Relaxed structures from a DFT study of B2H6 adsorbed on bare Ni(111)

They can include metastable forms and reference structures, such as a clean host or a free molecule. Learned potentials proposed many of the starting structures, and made any amorphous part.

A slab (B2H6Ni64, net moment 49.4 μB), relaxed in r2SCAN+rVV10 with the first 32 atoms held:
72
Lattice="9.8011 0 0 -4.9006 8.488 0 0 0 27" pbc="T T F"
Ni 0 1.415 5
Ni 2.45 1.415 5
Ni 4.901 1.415 5
Ni 7.351 1.415 5
Ni -1.225 3.537 5
Ni 1.225 3.537 5
Ni 3.675 3.537 5
Ni 6.126 3.537 5
Ni -2.45 5.659 5
Ni 0 5.659 5
Ni 2.45 5.659 5
Ni 4.901 5.659 5
Ni -3.675 7.781 5
Ni -1.225 7.781 5
Ni 1.225 7.781 5
Ni 3.675 7.781 5
Ni 1.225 0.707 7.001
Ni 3.675 0.707 7.001
Ni 6.126 0.707 7.001
Ni 8.576 0.707 7.001
Ni 0 2.829 7.001
Ni 2.45 2.829 7.001
Ni 4.901 2.829 7.001
Ni 7.351 2.829 7.001
Ni -1.225 4.951 7.001
Ni 1.225 4.951 7.001
Ni 3.675 4.951 7.001
Ni 6.126 4.951 7.001
Ni -2.45 7.073 7.001
Ni 0 7.073 7.001
Ni 2.45 7.073 7.001
Ni 4.901 7.073 7.001
Ni -1.209 2.12 8.988
Ni 1.239 2.131 9.008
Ni 3.683 2.118 8.988
Ni 6.136 2.115 8.986
Ni -2.432 4.238 8.989
Ni 0.015 4.239 8.998
Ni 2.453 4.239 9.004
Ni 4.909 4.238 8.986
Ni 1.235 6.349 9.003
Ni -3.659 6.358 8.987
Ni -1.201 6.352 9.006
Ni 3.678 6.352 8.993
Ni -4.887 8.484 8.986
Ni -2.437 8.482 8.986
Ni 0.013 8.476 8.989
Ni 2.461 8.477 8.985
Ni 0.016 1.386 10.968
Ni 2.48 1.387 10.974
Ni 4.923 1.403 10.976
Ni 7.37 1.401 10.974
Ni -1.244 3.503 10.955
Ni 3.73 3.508 10.964
Ni 6.144 3.523 10.976
Ni 4.93 5.646 10.969
Ni -2.446 5.65 10.971
Ni 0.005 5.663 11.049
Ni 2.492 5.656 11.014
Ni -3.656 7.767 10.972
Ni -1.213 7.782 10.974
Ni 1.248 7.804 10.962
Ni 3.701 7.776 10.968
Ni 1.252 3.503 11.051
H 1.154 3.546 12.622
B 1.129 4.878 12.584
H -0.021 5.558 12.616
H 2.352 5.58 12.81
H 0.975 4.797 13.992
B 2.079 5.435 14.093
H 2.906 4.696 14.522
H 1.85 6.527 14.506

A slab (B2H6Ni64, net moment 49.2 μB), relaxed in r2SCAN+rVV10 with the first 32 atoms held:
72
Lattice="9.8011 0 0 -4.9006 8.488 0 0 0 27" pbc="T T F"
Ni 0 1.415 5
Ni 2.45 1.415 5
Ni 4.901 1.415 5
Ni 7.351 1.415 5
Ni -1.225 3.537 5
Ni 1.225 3.537 5
Ni 3.675 3.537 5
Ni 6.126 3.537 5
Ni -2.45 5.659 5
Ni 0 5.659 5
Ni 2.45 5.659 5
Ni 4.901 5.659 5
Ni -3.675 7.781 5
Ni -1.225 7.781 5
Ni 1.225 7.781 5
Ni 3.675 7.781 5
Ni 1.225 0.707 7.001
Ni 3.675 0.707 7.001
Ni 6.126 0.707 7.001
Ni 8.576 0.707 7.001
Ni 0 2.829 7.001
Ni 2.45 2.829 7.001
Ni 4.901 2.829 7.001
Ni 7.351 2.829 7.001
Ni -1.225 4.951 7.001
Ni 1.225 4.951 7.001
Ni 3.675 4.951 7.001
Ni 6.126 4.951 7.001
Ni -2.45 7.073 7.001
Ni 0 7.073 7.001
Ni 2.45 7.073 7.001
Ni 4.901 7.073 7.001
Ni -1.214 2.115 8.985
Ni 1.239 2.114 8.977
Ni 3.686 2.105 8.985
Ni 6.129 2.107 8.993
Ni -2.436 4.248 8.994
Ni 2.456 4.241 8.983
Ni 4.911 4.238 8.986
Ni 0.009 4.252 9
Ni -3.656 6.364 8.986
Ni -1.205 6.37 9.02
Ni 1.229 6.363 8.994
Ni 3.68 6.361 8.983
Ni -4.886 8.479 8.978
Ni -2.422 8.472 9.007
Ni 0.007 8.468 9.02
Ni 2.447 8.475 9.001
Ni 0.004 1.411 10.962
Ni 2.452 1.432 10.972
Ni 4.93 1.442 10.974
Ni 7.379 1.418 10.969
Ni -1.215 3.509 10.97
Ni 1.249 3.514 10.957
Ni 3.696 3.526 10.966
Ni 6.141 3.527 10.976
Ni -2.46 5.619 10.975
Ni 0.022 5.605 11.031
Ni 2.51 5.623 10.953
Ni 4.92 5.645 10.966
Ni -3.69 7.768 10.972
Ni 1.283 7.786 11.033
Ni 3.707 7.77 10.958
Ni -1.222 7.78 11.183
H 2.406 0.028 11.898
B 0.107 7.008 12.54
H 0.202 5.703 12.64
H 1.287 7.568 12.643
B -1.282 7.811 13.293
H 3.768 0.422 13.747
H -2.163 7.132 13.742
H -0.176 7.168 13.786

A slab (B2H6Ni64, net moment 49.3 μB), relaxed in r2SCAN+rVV10 with the first 32 atoms held:
72
Lattice="9.8011 0 0 -4.9006 8.488 0 0 0 27" pbc="T T F"
Ni 0 1.415 5
Ni 2.45 1.415 5
Ni 4.901 1.415 5
Ni 7.351 1.415 5
Ni -1.225 3.537 5
Ni 1.225 3.537 5
Ni 3.675 3.537 5
Ni 6.126 3.537 5
Ni -2.45 5.659 5
Ni 0 5.659 5
Ni 2.45 5.659 5
Ni 4.901 5.659 5
Ni -3.675 7.781 5
Ni -1.225 7.781 5
Ni 1.225 7.781 5
Ni 3.675 7.781 5
Ni 1.225 0.707 7.001
Ni 3.675 0.707 7.001
Ni 6.126 0.707 7.001
Ni 8.576 0.707 7.001
Ni 0 2.829 7.001
Ni 2.45 2.829 7.001
Ni 4.901 2.829 7.001
Ni 7.351 2.829 7.001
Ni -1.225 4.951 7.001
Ni 1.225 4.951 7.001
Ni 3.675 4.951 7.001
Ni 6.126 4.951 7.001
Ni -2.45 7.073 7.001
Ni 0 7.073 7.001
Ni 2.45 7.073 7.001
Ni 4.901 7.073 7.001
Ni -1.21 2.127 9
Ni 1.236 2.114 8.986
Ni 3.687 2.112 8.982
Ni 6.14 2.122 8.98
Ni -2.439 4.242 8.987
Ni 0.001 4.248 9.011
Ni 2.458 4.241 8.988
Ni 4.917 4.242 8.975
Ni -3.665 6.361 8.998
Ni -1.216 6.36 9.007
Ni 1.225 6.353 9.008
Ni 3.69 6.357 8.986
Ni -4.867 8.467 9.026
Ni -2.444 8.472 9
Ni 0.011 8.477 8.988
Ni 2.466 8.48 8.982
Ni 0.021 1.405 10.986
Ni 2.462 1.442 10.96
Ni 4.934 1.418 10.953
Ni 7.38 1.402 10.964
Ni -1.206 3.504 11.017
Ni 1.257 3.514 10.974
Ni 3.68 3.522 10.967
Ni 6.125 3.497 10.963
Ni -2.423 5.636 11.013
Ni 2.471 5.65 10.969
Ni 4.873 5.635 10.966
Ni -1.166 7.834 10.991
Ni 1.283 7.79 10.958
Ni 3.695 7.774 10.975
Ni 0.051 5.645 11.072
Ni -3.668 7.767 11.099
H 6.067 4.901 11.853
B -2.165 6.978 12.54
H -1.291 7.95 12.603
B -1.28 5.368 12.674
H -0.01 5.616 12.729
H -3.274 7.385 12.935
H -1.536 4.387 13.328
H -1.692 6.325 13.579

A slab (B2H6Ni64, net moment 39.1 μB), relaxed in rev-vdW-DF2 with the first 32 atoms held:
72
Lattice="9.8913 0 0 -4.9457 8.5661 0 0 0 27.2484" pbc="T T F"
Ni 0 1.428 5.046
Ni 2.472 1.428 5.046
Ni 4.946 1.428 5.046
Ni 7.419 1.428 5.046
Ni -1.236 3.57 5.046
Ni 1.236 3.57 5.046
Ni 3.709 3.57 5.046
Ni 6.182 3.57 5.046
Ni -2.473 5.711 5.046
Ni 0 5.711 5.046
Ni 2.473 5.711 5.046
Ni 4.946 5.711 5.046
Ni -3.709 7.853 5.046
Ni -1.236 7.853 5.046
Ni 1.236 7.853 5.046
Ni 3.709 7.853 5.046
Ni 1.236 0.714 7.065
Ni 3.709 0.714 7.065
Ni 6.182 0.714 7.065
Ni 8.655 0.714 7.065
Ni 0 2.855 7.065
Ni 2.472 2.855 7.065
Ni 4.946 2.855 7.065
Ni 7.419 2.855 7.065
Ni -1.236 4.997 7.065
Ni 1.236 4.997 7.065
Ni 3.709 4.997 7.065
Ni 6.182 4.997 7.065
Ni -2.473 7.138 7.065
Ni 0 7.138 7.065
Ni 2.473 7.138 7.065
Ni 4.946 7.138 7.065
Ni 0.007 0 9.075
Ni -1.228 2.139 9.073
Ni 3.711 2.138 9.074
Ni 6.187 2.138 9.075
Ni 1.241 2.155 9.096
Ni -2.465 4.282 9.072
Ni 0.008 4.281 9.088
Ni 2.47 4.277 9.088
Ni 4.948 4.282 9.072
Ni -3.7 6.422 9.074
Ni -1.217 6.412 9.097
Ni 1.235 6.413 9.089
Ni 3.708 6.418 9.074
Ni -2.468 8.563 9.076
Ni 0.003 8.56 9.074
Ni 2.478 8.559 9.073
Ni -0.002 1.407 11.07
Ni 2.486 1.41 11.073
Ni 4.953 1.423 11.074
Ni 7.422 1.42 11.072
Ni -1.269 3.544 11.055
Ni 3.744 3.554 11.062
Ni 6.184 3.563 11.071
Ni -2.488 5.709 11.069
Ni 2.495 5.716 11.096
Ni 4.951 5.707 11.069
Ni -3.709 7.846 11.074
Ni 3.716 7.848 11.07
Ni -1.24 7.86 11.072
Ni 1.246 7.877 11.061
Ni 1.25 3.549 11.16
Ni -0.006 5.719 11.16
H 1.164 3.542 12.72
B 1.073 4.889 12.738
H -0.053 5.63 12.722
H 2.213 5.56 13.084
H 0.753 4.695 14.126
B 1.844 5.34 14.345
H 2.654 4.587 14.798
H 1.576 6.411 14.804

A slab (B2H6Ni64, net moment 39.7 μB), relaxed in vdW-DF2 with the first 32 atoms held:
72
Lattice="10.2343 0 0 -5.1172 8.8632 0 0 0 28.1934" pbc="T T F"
Ni 0 1.478 5.221
Ni 2.558 1.478 5.221
Ni 5.118 1.478 5.221
Ni 7.676 1.478 5.221
Ni -1.279 3.693 5.221
Ni 1.279 3.693 5.221
Ni 3.837 3.693 5.221
Ni 6.397 3.693 5.221
Ni -2.558 5.909 5.221
Ni 0 5.909 5.221
Ni 2.558 5.909 5.221
Ni 5.118 5.909 5.221
Ni -3.837 8.125 5.221
Ni -1.279 8.125 5.221
Ni 1.279 8.125 5.221
Ni 3.837 8.125 5.221
Ni 1.279 0.738 7.31
Ni 3.837 0.738 7.31
Ni 6.397 0.738 7.31
Ni 8.955 0.738 7.31
Ni 0 2.954 7.31
Ni 2.558 2.954 7.31
Ni 5.118 2.954 7.31
Ni 7.676 2.954 7.31
Ni -1.279 5.17 7.31
Ni 1.279 5.17 7.31
Ni 3.837 5.17 7.31
Ni 6.397 5.17 7.31
Ni -2.558 7.386 7.31
Ni 0 7.386 7.31
Ni 2.558 7.386 7.31
Ni 5.118 7.386 7.31
Ni 0 0 9.394
Ni 2.558 0 9.394
Ni 5.116 0 9.393
Ni 7.675 0 9.393
Ni -1.28 2.216 9.394
Ni 1.279 2.215 9.393
Ni 3.837 2.215 9.393
Ni 6.396 2.216 9.394
Ni -2.559 4.431 9.394
Ni -0.001 4.431 9.394
Ni 2.558 4.43 9.39
Ni 5.117 4.432 9.393
Ni -3.838 6.648 9.393
Ni -1.28 6.648 9.393
Ni 1.277 6.648 9.39
Ni 3.839 6.648 9.391
Ni 2.555 5.91 11.449
Ni -0.003 1.478 11.463
Ni 2.556 1.478 11.462
Ni 5.114 1.478 11.462
Ni 7.673 1.478 11.463
Ni -1.282 3.694 11.463
Ni 1.276 3.694 11.461
Ni 3.835 3.693 11.458
Ni 6.393 3.694 11.462
Ni -2.562 5.91 11.463
Ni -0.003 5.91 11.461
Ni 5.115 5.91 11.461
Ni -3.841 8.126 11.463
Ni -1.282 8.126 11.462
Ni 1.276 8.126 11.459
Ni 3.835 8.126 11.461
H 2.553 5.845 14.194
H 1.811 4.191 15.12
B 1.789 5.373 15.157
H 4.34 5.658 15.152
H 0.772 5.978 15.171
B 3.324 6.264 15.176
H 3.303 7.447 15.203
H 2.559 5.793 16.141

A slab (B2H6Ni64, net moment 41.3 μB), relaxed in RPBE with the first 32 atoms held:
72
Lattice="10.0491 0 0 -5.0245 8.7028 0 0 0 27.6831" pbc="T T F"
Ni 0 1.451 5.127
Ni 2.512 1.451 5.127
Ni 5.025 1.451 5.127
Ni 7.537 1.451 5.127
Ni -1.256 3.627 5.127
Ni 1.256 3.627 5.127
Ni 3.768 3.627 5.127
Ni 6.281 3.627 5.127
Ni -2.512 5.802 5.127
Ni 0 5.802 5.127
Ni 2.512 5.802 5.127
Ni 5.025 5.802 5.127
Ni -3.768 7.978 5.127
Ni -1.256 7.978 5.127
Ni 1.256 7.978 5.127
Ni 3.768 7.978 5.127
Ni 1.256 0.725 7.178
Ni 3.768 0.725 7.178
Ni 6.281 0.725 7.178
Ni 8.793 0.725 7.178
Ni 0 2.901 7.178
Ni 2.512 2.901 7.178
Ni 5.025 2.901 7.178
Ni 7.537 2.901 7.178
Ni -1.256 5.076 7.178
Ni 1.256 5.076 7.178
Ni 3.768 5.076 7.178
Ni 6.281 5.076 7.178
Ni -2.512 7.252 7.178
Ni 0 7.252 7.178
Ni 2.512 7.252 7.178
Ni 5.025 7.252 7.178
Ni 0.009 0 9.216
Ni -1.246 2.172 9.213
Ni 1.262 2.191 9.242
Ni 3.772 2.171 9.216
Ni 6.287 2.171 9.216
Ni -2.503 4.349 9.213
Ni 0.01 4.349 9.232
Ni 2.508 4.343 9.235
Ni 5.027 4.348 9.213
Ni -3.757 6.524 9.216
Ni -1.234 6.512 9.242
Ni 1.254 6.513 9.236
Ni 3.769 6.519 9.213
Ni -2.505 8.699 9.219
Ni 0.005 8.695 9.216
Ni 2.518 8.694 9.214
Ni 0.003 1.427 11.236
Ni 2.53 1.433 11.241
Ni 5.036 1.444 11.242
Ni 7.544 1.439 11.239
Ni -1.288 3.596 11.219
Ni 3.808 3.61 11.232
Ni 6.285 3.618 11.238
Ni -2.522 5.799 11.237
Ni 5.034 5.797 11.236
Ni -3.762 7.97 11.242
Ni -1.253 7.982 11.24
Ni 1.272 7.998 11.231
Ni 3.779 7.97 11.236
Ni 0.011 5.802 11.35
Ni 2.542 5.805 11.256
Ni 1.275 3.618 11.351
H 1.147 3.584 12.921
H -0.091 5.694 12.919
B 0.999 4.916 12.991
H 2.082 5.553 13.489
H 0.535 4.643 14.349
B 1.6 5.271 14.696
H 2.37 4.498 15.191
H 1.296 6.319 15.19

A slab (Ni64, net moment 41.9 μB), relaxed in RPBE with the first 32 atoms held:
64
Lattice="10.0491 0 0 -5.0245 8.7028 0 0 0 27.6831" pbc="T T F"
Ni 0 1.451 5.127
Ni 2.512 1.451 5.127
Ni 5.025 1.451 5.127
Ni 7.537 1.451 5.127
Ni -1.256 3.627 5.127
Ni 1.256 3.627 5.127
Ni 3.768 3.627 5.127
Ni 6.281 3.627 5.127
Ni -2.512 5.802 5.127
Ni 0 5.802 5.127
Ni 2.512 5.802 5.127
Ni 5.025 5.802 5.127
Ni -3.768 7.978 5.127
Ni -1.256 7.978 5.127
Ni 1.256 7.978 5.127
Ni 3.768 7.978 5.127
Ni 1.256 0.725 7.178
Ni 3.768 0.725 7.178
Ni 6.281 0.725 7.178
Ni 8.793 0.725 7.178
Ni 0 2.901 7.178
Ni 2.512 2.901 7.178
Ni 5.025 2.901 7.178
Ni 7.537 2.901 7.178
Ni -1.256 5.076 7.178
Ni 1.256 5.076 7.178
Ni 3.768 5.076 7.178
Ni 6.281 5.076 7.178
Ni -2.512 7.252 7.178
Ni 0 7.252 7.178
Ni 2.512 7.252 7.178
Ni 5.025 7.252 7.178
Ni -1.25 2.171 9.221
Ni 1.263 2.171 9.221
Ni 3.775 2.172 9.221
Ni 6.287 2.172 9.221
Ni -2.505 4.347 9.221
Ni 0.007 4.347 9.221
Ni 2.519 4.347 9.221
Ni 5.032 4.348 9.221
Ni -3.762 6.523 9.221
Ni -1.249 6.523 9.22
Ni 1.263 6.523 9.221
Ni 3.775 6.523 9.22
Ni -5.018 8.699 9.221
Ni -2.506 8.699 9.221
Ni 0.007 8.699 9.221
Ni 2.52 8.699 9.221
Ni 0.009 1.445 11.245
Ni 2.522 1.445 11.245
Ni 5.034 1.445 11.245
Ni 7.546 1.445 11.245
Ni -1.247 3.62 11.245
Ni 1.266 3.62 11.245
Ni 3.778 3.621 11.245
Ni 6.29 3.621 11.245
Ni -2.503 5.796 11.245
Ni 0.01 5.796 11.245
Ni 2.522 5.796 11.245
Ni 5.034 5.796 11.245
Ni -3.759 7.972 11.245
Ni -1.247 7.972 11.245
Ni 1.266 7.972 11.245
Ni 3.778 7.972 11.245

A slab (B2H6Ni64, net moment 38.5 μB), relaxed in rev-vdW-DF2 with the first 32 atoms held:
72
Lattice="9.8913 0 0 -4.9457 8.5661 0 0 0 27.2484" pbc="T T F"
Ni 0 1.428 5.046
Ni 2.472 1.428 5.046
Ni 4.946 1.428 5.046
Ni 7.419 1.428 5.046
Ni -1.236 3.57 5.046
Ni 1.236 3.57 5.046
Ni 3.709 3.57 5.046
Ni 6.182 3.57 5.046
Ni -2.473 5.711 5.046
Ni 0 5.711 5.046
Ni 2.473 5.711 5.046
Ni 4.946 5.711 5.046
Ni -3.709 7.853 5.046
Ni -1.236 7.853 5.046
Ni 1.236 7.853 5.046
Ni 3.709 7.853 5.046
Ni 1.236 0.714 7.065
Ni 3.709 0.714 7.065
Ni 6.182 0.714 7.065
Ni 8.655 0.714 7.065
Ni 0 2.855 7.065
Ni 2.472 2.855 7.065
Ni 4.946 2.855 7.065
Ni 7.419 2.855 7.065
Ni -1.236 4.997 7.065
Ni 1.236 4.997 7.065
Ni 3.709 4.997 7.065
Ni 6.182 4.997 7.065
Ni -2.473 7.138 7.065
Ni 0 7.138 7.065
Ni 2.473 7.138 7.065
Ni 4.946 7.138 7.065
Ni -1.226 2.146 9.082
Ni 1.239 2.138 9.073
Ni 3.716 2.134 9.069
Ni 6.194 2.138 9.068
Ni -2.464 4.282 9.072
Ni 0 4.289 9.098
Ni 2.476 4.282 9.072
Ni 4.953 4.281 9.065
Ni -3.702 6.424 9.084
Ni -1.228 6.423 9.089
Ni 1.227 6.415 9.095
Ni 3.712 6.422 9.073
Ni -4.919 8.55 9.109
Ni -2.474 8.554 9.086
Ni 0.004 8.559 9.07
Ni 2.483 8.56 9.069
Ni 0.007 1.425 11.079
Ni 4.971 1.441 11.058
Ni 7.436 1.425 11.068
Ni 2.473 1.458 11.056
Ni -1.229 3.544 11.11
Ni 6.172 3.533 11.071
Ni 1.257 3.555 11.069
Ni 3.705 3.56 11.067
Ni -2.46 5.688 11.101
Ni 2.483 5.708 11.07
Ni 4.91 5.695 11.071
Ni 3.716 7.849 11.074
Ni -1.187 7.915 11.086
Ni 1.281 7.869 11.059
Ni 0.035 5.704 11.178
Ni -3.715 7.843 11.202
H 6.129 4.949 11.946
B -2.202 7.053 12.617
H -1.332 8.042 12.697
B -1.309 5.421 12.771
H -0.029 5.665 12.838
H -3.325 7.462 13.008
H -1.58 4.458 13.454
H -1.736 6.401 13.662

A slab (B2H6Ni64, net moment 39.1 μB), relaxed in vdW-DF2 with the first 32 atoms held:
72
Lattice="10.2343 0 0 -5.1172 8.8632 0 0 0 28.1934" pbc="T T F"
Ni 0 1.478 5.221
Ni 2.558 1.478 5.221
Ni 5.118 1.478 5.221
Ni 7.676 1.478 5.221
Ni -1.279 3.693 5.221
Ni 1.279 3.693 5.221
Ni 3.837 3.693 5.221
Ni 6.397 3.693 5.221
Ni -2.558 5.909 5.221
Ni 0 5.909 5.221
Ni 2.558 5.909 5.221
Ni 5.118 5.909 5.221
Ni -3.837 8.125 5.221
Ni -1.279 8.125 5.221
Ni 1.279 8.125 5.221
Ni 3.837 8.125 5.221
Ni 1.279 0.738 7.31
Ni 3.837 0.738 7.31
Ni 6.397 0.738 7.31
Ni 8.955 0.738 7.31
Ni 0 2.954 7.31
Ni 2.558 2.954 7.31
Ni 5.118 2.954 7.31
Ni 7.676 2.954 7.31
Ni -1.279 5.17 7.31
Ni 1.279 5.17 7.31
Ni 3.837 5.17 7.31
Ni 6.397 5.17 7.31
Ni -2.558 7.386 7.31
Ni 0 7.386 7.31
Ni 2.558 7.386 7.31
Ni 5.118 7.386 7.31
Ni -1.28 2.225 9.383
Ni 1.279 2.211 9.375
Ni 3.845 2.212 9.378
Ni 6.402 2.222 9.387
Ni -0.001 4.44 9.396
Ni 2.562 4.433 9.377
Ni 5.125 4.433 9.378
Ni -2.551 4.454 9.414
Ni -3.813 6.635 9.414
Ni -1.275 6.645 9.448
Ni 1.266 6.636 9.408
Ni 3.847 6.643 9.386
Ni -0.014 8.85 9.411
Ni -5.107 8.852 9.381
Ni -2.548 8.85 9.398
Ni 2.555 8.858 9.377
Ni -0.002 1.472 11.447
Ni 2.552 1.505 11.43
Ni 5.133 1.492 11.441
Ni 7.681 1.473 11.447
Ni -1.27 3.641 11.448
Ni 1.308 3.664 11.431
Ni 3.83 3.683 11.443
Ni 2.585 5.907 11.441
Ni 1.318 8.142 11.436
Ni 3.839 8.125 11.446
Ni -3.878 8.152 11.444
Ni 6.386 3.668 11.469
Ni 0.06 5.876 11.547
Ni 5.095 5.907 11.465
Ni -1.274 8.182 11.554
Ni -2.511 5.934 11.667
H 6.327 5.123 12.342
H 0.073 5.726 13.229
H -1.386 8.242 13.246
B -1.189 5.635 13.342
B -2.088 7.192 13.354
H -1.495 4.644 13.929
H -3.099 7.41 13.946
H -1.332 6.583 14.247

A slab (B2H6Ni64, net moment 41.1 μB), relaxed in RPBE with the first 32 atoms held:
72
Lattice="10.0491 0 0 -5.0245 8.7028 0 0 0 27.6831" pbc="T T F"
Ni 0 1.451 5.127
Ni 2.512 1.451 5.127
Ni 5.025 1.451 5.127
Ni 7.537 1.451 5.127
Ni -1.256 3.627 5.127
Ni 1.256 3.627 5.127
Ni 3.768 3.627 5.127
Ni 6.281 3.627 5.127
Ni -2.512 5.802 5.127
Ni 0 5.802 5.127
Ni 2.512 5.802 5.127
Ni 5.025 5.802 5.127
Ni -3.768 7.978 5.127
Ni -1.256 7.978 5.127
Ni 1.256 7.978 5.127
Ni 3.768 7.978 5.127
Ni 1.256 0.725 7.178
Ni 3.768 0.725 7.178
Ni 6.281 0.725 7.178
Ni 8.793 0.725 7.178
Ni 0 2.901 7.178
Ni 2.512 2.901 7.178
Ni 5.025 2.901 7.178
Ni 7.537 2.901 7.178
Ni -1.256 5.076 7.178
Ni 1.256 5.076 7.178
Ni 3.768 5.076 7.178
Ni 6.281 5.076 7.178
Ni -2.512 7.252 7.178
Ni 0 7.252 7.178
Ni 2.512 7.252 7.178
Ni 5.025 7.252 7.178
Ni -1.249 2.189 9.23
Ni 1.262 2.169 9.211
Ni 3.778 2.168 9.21
Ni 6.289 2.174 9.216
Ni 5.034 4.349 9.205
Ni -2.5 4.357 9.231
Ni 0.002 4.351 9.229
Ni 2.518 4.35 9.21
Ni -3.751 6.52 9.227
Ni -1.247 6.523 9.247
Ni 1.252 6.518 9.226
Ni 3.778 6.523 9.213
Ni -5.006 8.691 9.224
Ni -2.502 8.688 9.232
Ni -0.005 8.689 9.233
Ni 2.517 8.698 9.21
Ni 0.011 1.442 11.238
Ni 7.554 1.446 11.235
Ni 2.52 1.467 11.227
Ni 5.046 1.453 11.232
Ni 1.292 3.597 11.226
Ni 3.771 3.613 11.233
Ni 6.271 3.597 11.248
Ni 2.542 5.798 11.229
Ni 5.008 5.788 11.243
Ni 1.303 7.99 11.225
Ni 3.784 7.975 11.233
Ni -1.243 3.602 11.299
Ni -2.494 5.801 11.344
Ni 0.064 5.779 11.305
Ni -3.776 7.981 11.279
Ni -1.236 8.011 11.328
H 6.228 5.037 12.133
B -1.192 5.44 12.944
H 0.109 5.64 12.938
B -2.12 7.039 12.984
H -1.311 8.067 12.981
H -1.426 4.406 13.545
H -3.108 7.316 13.632
H -1.439 6.334 13.91
